Relaxed point defects in SBa2As2Mg2 (R-3m)

Each is one defect in a periodic cell, named by the atoms that it adds and removes. Nearby atoms may have rearranged, and its site needn't be the most stable one. Unless it was free, the lattice is the bulk crystal's, which may come from another functional.

One S vacancy (As18Ba18Mg18S8, net moment 0.8 μB), relaxed in r2SCAN+rVV10:
62
Lattice="-2.2412 6.4698 -11.4311 -2.2412 -1.294 22.8621 15.6883 -6.4698 11.4311" pbc="T T T"
Mg 2.236 3.893 -4.766
As -0.005 2.583 -3.963
As 4.479 2.586 -3.976
Ba 2.299 1.327 -1.907
Ba 6.726 1.291 -1.847
S 4.456 0 0
S 8.991 0 0
S -2.229 3.861 0
S 2.228 3.86 0
Ba 4.484 2.589 1.85
Ba -0.001 2.651 1.906
As 2.243 1.295 3.96
As 6.728 1.299 3.971
Mg 0.002 0.001 4.762
Mg 4.487 0.008 4.768
Mg 8.958 0.01 4.766
Mg -2.252 3.885 4.768
Mg 8.968 -2.586 6.671
Mg 13.45 -2.577 6.663
Mg 2.238 1.292 6.667
Mg 6.714 1.294 6.663
As 11.205 -3.884 7.461
As -0.004 -0.002 7.458
As 4.476 -0.001 7.46
As 8.962 0 7.461
As -2.248 3.88 7.468
Ba 13.393 -5.144 9.525
Ba 2.242 -1.289 9.581
Ba 6.722 -1.291 9.584
Ba 11.211 -1.291 9.585
Ba 0.004 2.586 9.581
S 8.965 -2.588 11.424
S -2.254 1.315 11.431
S 2.241 1.294 11.438
Ba 11.202 -3.88 13.281
Ba -0.005 -0.003 13.278
Ba 4.484 -0.003 13.278
Ba 8.964 -0.005 13.281
Ba -2.187 3.85 13.337
As 13.454 -5.174 15.394
As 2.244 -1.294 15.401
As 6.73 -1.293 15.403
As 11.21 -1.292 15.404
As 0.001 2.59 15.401
Mg 4.492 -2.588 16.199
Mg 8.968 -2.586 16.195
Mg -2.244 1.283 16.199
Mg 2.238 1.292 16.191
Mg 13.458 -5.179 18.094
Mg 2.248 -1.304 18.096
Mg 6.719 -1.302 18.094
Mg 11.204 -1.295 18.101
As 4.478 -2.593 18.891
As 8.963 -2.589 18.902
Ba 6.722 -3.883 21.012
Ba 11.207 -3.945 20.956
S 8.978 -5.153 22.862
Ba 4.48 -2.585 24.709
Ba 8.907 -2.621 24.769
As 6.727 -3.88 26.839
As 11.211 -3.877 26.825
Mg 8.97 -5.186 27.628
